Relaxed structures: P21/m MoTe2(001) on Fm-3m HfN(100)

4 cells of MoTe2(001) on 9 of HfN(100), with [010] along [01-3]; the film is strained by +4.6% and −1.0% in the plane and −2.4% along its normal. The learned potential PET-MAD placed the film on the substrate, for up to three pairs of terminations. DFT then relaxed up to 6 Å on each side of the interface, with the rest of the substrate held and the rest of the film rigid, and the same atoms of each slab alone.

The interface (54 Hf, 16 Mo, 54 N and 32 Te atoms), relaxed in r2SCAN+rVV10:
156
Lattice="3.192 6.3839 0 -12.7679 3.192 0 0 0 38.4" pbc="T T F"
N -12.761 3.192 6.731
N -9.569 3.192 6.731
N -6.377 3.192 6.731
N -3.185 3.192 6.731
N 0.007 3.192 6.731
N -9.569 6.384 6.731
N -6.377 6.384 6.731
N -3.185 6.384 6.731
N 0.007 6.384 6.731
Hf -4.783 1.596 6.932
Hf -1.591 1.596 6.932
Hf -11.167 4.788 6.932
Hf -7.975 4.788 6.932
Hf -4.783 4.788 6.932
Hf -1.591 4.788 6.932
Hf 1.601 4.788 6.932
Hf -7.975 7.98 6.932
Hf -4.783 7.98 6.932
N -4.784 1.595 9.07
N -1.592 1.595 9.07
Hf -12.766 3.191 9.091
Hf -9.574 3.191 9.091
Hf -6.382 3.191 9.091
Hf -3.19 3.191 9.091
Hf 0.002 3.191 9.091
N -11.168 4.787 9.07
N -7.976 4.787 9.07
N -4.784 4.787 9.07
N -1.592 4.787 9.07
N 1.6 4.787 9.07
Hf -9.574 6.383 9.091
Hf -6.382 6.383 9.091
Hf -3.19 6.383 9.091
Hf 0.002 6.383 9.091
N -7.976 7.979 9.07
N -4.784 7.979 9.07
N 0 0 11.343
Hf -4.788 1.596 11.343
Hf -1.596 1.596 11.343
N -9.576 3.192 11.343
N -6.384 3.192 11.343
N -3.192 3.192 11.343
N 0 3.192 11.343
Hf -11.172 4.788 11.343
Hf -7.98 4.788 11.343
Hf -4.788 4.788 11.343
Hf -1.596 4.788 11.343
Hf 1.596 4.788 11.343
N -9.576 6.384 11.343
N -6.384 6.384 11.343
N -3.192 6.384 11.343
N 0 6.384 11.343
Hf -7.98 7.98 11.343
Hf -4.788 7.98 11.343
N -4.786 1.597 13.542
N -1.599 1.598 13.537
N -11.172 4.787 13.544
N -7.978 4.79 13.54
N -4.788 4.79 13.542
N -1.594 4.787 13.539
N 1.595 4.79 13.543
N -7.978 7.981 13.545
N -4.793 7.981 13.543
Hf 0 0.001 13.634
Hf -9.575 3.198 13.638
Hf -6.383 3.189 13.64
Hf -3.193 3.194 13.641
Hf 0.001 3.19 13.64
Hf -9.58 6.385 13.641
Hf -6.384 6.383 13.633
Hf -3.191 6.389 13.632
Hf -0.001 6.386 13.629
Hf -4.794 1.594 15.82
Hf -1.588 1.585 15.814
Hf -11.173 4.786 15.826
Hf -7.984 4.788 15.82
Hf -4.787 4.794 15.82
Hf -1.602 4.8 15.815
Hf 1.599 4.792 15.822
Hf -7.988 7.985 15.825
Hf -4.777 7.983 15.821
N -9.577 3.189 15.925
N -0.001 3.197 15.938
N -6.385 6.392 15.891
N -3.195 6.388 15.945
N -0.001 6.386 15.902
N -12.765 3.192 15.955
N -6.379 3.198 15.976
N -3.194 3.191 15.955
N -9.581 6.386 15.965
N -1.595 1.567 18.028
N -7.985 4.791 18.042
N -1.608 4.822 18.028
N -4.787 1.593 18.073
Hf -9.553 3.198 18.103
Hf -3.193 3.201 18.107
Hf -0.005 3.191 18.1
N -11.177 4.782 18.088
N -4.784 4.801 18.066
N 1.593 4.798 18.07
Hf -6.393 6.382 18.052
Hf 0.001 6.383 18.084
N -7.987 7.996 18.062
N -4.774 7.977 18.063
Hf -12.753 3.192 18.178
Hf -6.357 3.198 18.169
Hf -9.608 6.391 18.157
Hf -3.207 6.386 18.161
Te -1.419 3.19 20.753
Te -7.005 6.35 20.833
Te -8.833 3.236 21.003
Te -0.012 6.421 20.996
Te -12.328 3.101 21.344
Te -5.142 3.195 21.337
Te -3.463 6.288 21.315
Te -10.59 6.378 21.327
Mo -2.827 2.085 22.739
Mo -0.02 2.286 22.85
Mo -1.387 4.889 22.751
Mo -8.418 5.261 22.777
Mo -6.991 8.092 22.784
Mo -7.29 2.177 22.874
Mo 1.456 5.385 22.904
Mo -5.624 5.519 22.909
Te -10.585 4.157 24.181
Te -1.803 7.34 24.151
Te -3.485 4.196 24.335
Te -9.095 7.385 24.357
Te -1.453 0.982 24.75
Te -7.034 4.138 24.774
Te 0.115 4.111 24.843
Te -5.451 7.355 24.863
Te -4.701 2.768 27.666
Te -10.287 5.96 27.666
Te -3.105 5.96 27.666
Te -8.691 9.152 27.666
Te -8.326 2.794 28.275
Te -1.144 2.794 28.275
Te -6.73 5.986 28.275
Te 0.452 5.986 28.275
Mo -10.49 4.066 29.586
Mo -3.308 4.066 29.586
Mo -8.894 7.258 29.586
Mo -1.712 7.258 29.586
Mo -0.537 0.475 29.772
Mo -6.123 3.667 29.772
Mo 1.059 3.667 29.772
Mo -4.527 6.859 29.772
Te -2.707 1.749 31.122
Te -8.293 4.941 31.122
Te -1.111 4.941 31.122
Te -6.697 8.133 31.122
Te -6.314 1.771 31.698
Te 0.868 1.771 31.698
Te -4.718 4.963 31.698
Te 2.463 4.963 31.698

The strained slab of P21/m MoTe2(001) alone (16 Mo and 32 Te atoms), relaxed in r2SCAN+rVV10:
48
Lattice="3.192 6.3839 0 -12.7679 3.192 0 0 0 24" pbc="T T F"
Te -8.894 3.317 6.612
Te -1.71 3.319 6.611
Te -7.294 6.509 6.61
Te -0.116 6.512 6.613
Te -12.467 3.286 7.204
Te -5.285 3.284 7.203
Te -10.868 6.478 7.197
Te -3.688 6.476 7.196
Mo -3.085 2.011 8.536
Mo -8.671 5.201 8.534
Mo -1.491 5.201 8.535
Mo -7.077 8.389 8.535
Mo -7.467 2.445 8.738
Mo -0.283 2.451 8.739
Mo -5.868 5.64 8.738
Mo 1.311 5.64 8.739
Te -10.857 4.353 10.01
Te -3.675 4.354 10.018
Te -9.264 7.543 10.016
Te -2.078 7.546 10.012
Te -1.667 1.143 10.654
Te -7.252 4.331 10.653
Te -0.075 4.336 10.658
Te -5.659 7.524 10.657
Te -4.77 2.878 13.379
Te -10.356 6.07 13.379
Te -3.174 6.07 13.379
Te -8.76 9.262 13.379
Te -8.395 2.904 13.989
Te -1.213 2.904 13.989
Te -6.799 6.096 13.989
Te 0.383 6.096 13.989
Mo -10.559 4.176 15.3
Mo -3.377 4.176 15.3
Mo -8.963 7.368 15.3
Mo -1.782 7.368 15.3
Mo -0.606 0.584 15.486
Mo -6.192 3.776 15.486
Mo 0.99 3.776 15.486
Mo -4.596 6.968 15.486
Te -2.776 1.858 16.836
Te -8.362 5.051 16.836
Te -1.18 5.051 16.836
Te -6.766 8.242 16.836
Te -6.383 1.88 17.411
Te 0.799 1.88 17.411
Te -4.787 5.072 17.411
Te 2.394 5.072 17.411

The interface (54 Hf, 16 Mo, 54 N and 32 Te atoms), relaxed in r2SCAN+rVV10:
156
Lattice="3.192 6.3839 0 -12.7679 3.192 0 0 0 38.4" pbc="T T F"
N -12.761 3.192 6.737
N -9.569 3.192 6.737
N -6.377 3.192 6.737
N -3.185 3.192 6.737
N 0.007 3.192 6.737
N -9.569 6.384 6.737
N -6.377 6.384 6.737
N -3.185 6.384 6.737
N 0.007 6.384 6.737
Hf -4.783 1.596 6.938
Hf -1.591 1.596 6.938
Hf -11.167 4.788 6.938
Hf -7.975 4.788 6.938
Hf -4.783 4.788 6.938
Hf -1.591 4.788 6.938
Hf 1.601 4.788 6.938
Hf -7.975 7.98 6.938
Hf -4.783 7.98 6.938
N -4.784 1.595 9.076
N -1.592 1.595 9.076
Hf -12.766 3.191 9.097
Hf -9.574 3.191 9.097
Hf -6.382 3.191 9.097
Hf -3.19 3.191 9.097
Hf 0.002 3.191 9.097
N -11.168 4.787 9.076
N -7.976 4.787 9.076
N -4.784 4.787 9.076
N -1.592 4.787 9.076
N 1.6 4.787 9.076
Hf -9.574 6.383 9.097
Hf -6.382 6.383 9.097
Hf -3.19 6.383 9.097
Hf 0.002 6.383 9.097
N -7.976 7.979 9.076
N -4.784 7.979 9.076
N 0 0 11.349
Hf -4.788 1.596 11.349
Hf -1.596 1.596 11.349
N -9.576 3.192 11.349
N -6.384 3.192 11.349
N -3.192 3.192 11.349
N 0 3.192 11.349
Hf -11.172 4.788 11.349
Hf -7.98 4.788 11.349
Hf -4.788 4.788 11.349
Hf -1.596 4.788 11.349
Hf 1.596 4.788 11.349
N -9.576 6.384 11.349
N -6.384 6.384 11.349
N -3.192 6.384 11.349
N 0 6.384 11.349
Hf -7.98 7.98 11.349
Hf -4.788 7.98 11.349
N -4.786 1.595 13.543
N -1.598 1.596 13.548
N -11.168 4.788 13.549
N -4.787 4.787 13.549
N -1.599 4.789 13.544
N 1.595 4.786 13.548
N -7.983 7.979 13.546
Hf -0.003 0.004 13.645
Hf -9.578 3.186 13.643
Hf -6.385 3.193 13.639
Hf -3.192 3.19 13.634
Hf -0.001 3.188 13.637
N -7.984 4.788 13.551
Hf -9.576 6.386 13.638
Hf -6.381 6.383 13.646
Hf -3.194 6.387 13.645
Hf 0.001 6.383 13.646
N -4.788 7.981 13.55
Hf -4.797 1.608 15.819
Hf -1.592 1.599 15.825
Hf -11.185 4.786 15.827
Hf -7.973 4.785 15.831
Hf -4.794 4.786 15.828
Hf -1.591 4.777 15.82
Hf 1.593 4.784 15.826
Hf -7.979 7.979 15.827
Hf -4.79 7.984 15.832
N -9.577 3.197 15.929
N -3.194 3.192 15.906
N 0.001 3.19 15.949
N -9.578 6.377 15.897
N -3.193 6.381 15.942
N -6.389 3.193 15.96
N -6.381 6.383 15.969
N -0.001 6.386 15.959
N 3.185 6.379 15.98
N -4.791 1.626 18.035
N -1.587 4.757 18.033
N -1.6 1.6 18.079
Hf -9.603 3.187 18.107
Hf -3.195 3.194 18.087
N -11.188 4.793 18.069
N -7.975 4.775 18.068
N -4.788 4.781 18.076
N 1.589 4.777 18.072
Hf -9.568 6.387 18.059
Hf -3.189 6.387 18.102
Hf -0.003 6.377 18.111
N -7.978 7.978 18.05
N -4.785 7.988 18.093
Hf -6.402 3.194 18.183
Hf 0.013 3.192 18.164
Hf -6.353 6.379 18.161
Hf 3.159 6.38 18.172
Te -8.961 6.414 20.846
Te -1.774 6.385 20.763
Te -10.34 3.156 21.003
Te -3.2 3.161 20.998
Te 0.253 3.295 21.312
Te -5.39 6.406 21.325
Te 1.942 6.387 21.349
Te -6.836 3.284 21.353
Mo -3.573 1.121 22.752
Mo -8.99 4.665 22.798
Mo -1.829 4.682 22.762
Mo -7.563 7.526 22.789
Mo -11.867 4.241 22.871
Mo -4.657 4.225 22.898
Mo -10.359 7.24 22.913
Mo -3.191 7.281 22.852
Te -8.574 2.222 24.2
Te -1.396 2.24 24.166
Te 0.281 5.378 24.343
Te -6.874 5.389 24.367
Te -4.97 2.234 24.741
Te -8.968 8.654 24.767
Te -10.537 5.427 24.878
Te -3.337 5.483 24.855
Te -2.712 0.893 27.661
Te -8.298 4.085 27.661
Te -1.116 4.085 27.661
Te -6.702 7.277 27.661
Te -11.872 4.059 28.279
Te -4.69 4.059 28.279
Te -10.276 7.251 28.279
Te -3.094 7.251 28.279
Mo -9.701 2.783 29.581
Mo -2.52 2.783 29.581
Mo -8.105 5.974 29.581
Mo -0.924 5.974 29.581
Mo -6.888 3.182 29.774
Mo 0.294 3.182 29.774
Mo -5.292 6.374 29.774
Mo 1.89 6.374 29.774
Te -4.717 1.903 31.117
Te -10.303 5.096 31.117
Te -3.121 5.096 31.117
Te -8.707 8.287 31.117
Te -1.113 1.888 31.697
Te -6.699 5.08 31.697
Te 0.483 5.08 31.697
Te -5.103 8.272 31.697

The strained slab of P21/m MoTe2(001) alone (16 Mo and 32 Te atoms), relaxed in r2SCAN+rVV10:
48
Lattice="3.192 6.3839 0 -12.7679 3.192 0 0 0 24" pbc="T T F"
Te -10.771 3.344 6.62
Te -3.586 3.345 6.617
Te -9.178 6.538 6.616
Te -1.989 6.534 6.621
Te -7.204 3.384 7.208
Te -0.022 3.382 7.203
Te -5.61 6.576 7.202
Te 1.573 6.578 7.199
Mo -3.812 1.466 8.543
Mo -9.402 4.661 8.543
Mo -2.217 4.654 8.545
Mo -7.809 7.848 8.543
Mo -12.206 4.215 8.737
Mo -5.017 4.218 8.737
Mo -10.609 7.412 8.735
Mo -3.424 7.405 8.738
Te -8.81 2.308 10.017
Te -1.627 2.308 10.026
Te -7.211 5.502 10.022
Te -0.032 5.504 10.023
Te -5.249 2.342 10.656
Te -10.84 5.537 10.654
Te -3.65 5.532 10.66
Te -9.242 8.726 10.658
Te -2.738 0.883 13.372
Te -8.324 4.074 13.372
Te -1.142 4.074 13.372
Te -6.728 7.267 13.372
Te -11.898 4.049 13.99
Te -4.716 4.049 13.99
Te -10.302 7.241 13.99
Te -3.12 7.241 13.99
Mo -9.728 2.772 15.292
Mo -2.546 2.772 15.292
Mo -8.132 5.964 15.292
Mo -0.95 5.964 15.292
Mo -6.914 3.171 15.485
Mo 0.268 3.171 15.485
Mo -5.318 6.363 15.485
Mo 1.864 6.363 15.485
Te -4.743 1.893 16.828
Te -10.329 5.085 16.828
Te -3.147 5.085 16.828
Te -8.733 8.277 16.828
Te -1.139 1.877 17.408
Te -6.725 5.069 17.408
Te 0.457 5.069 17.408
Te -5.129 8.261 17.408
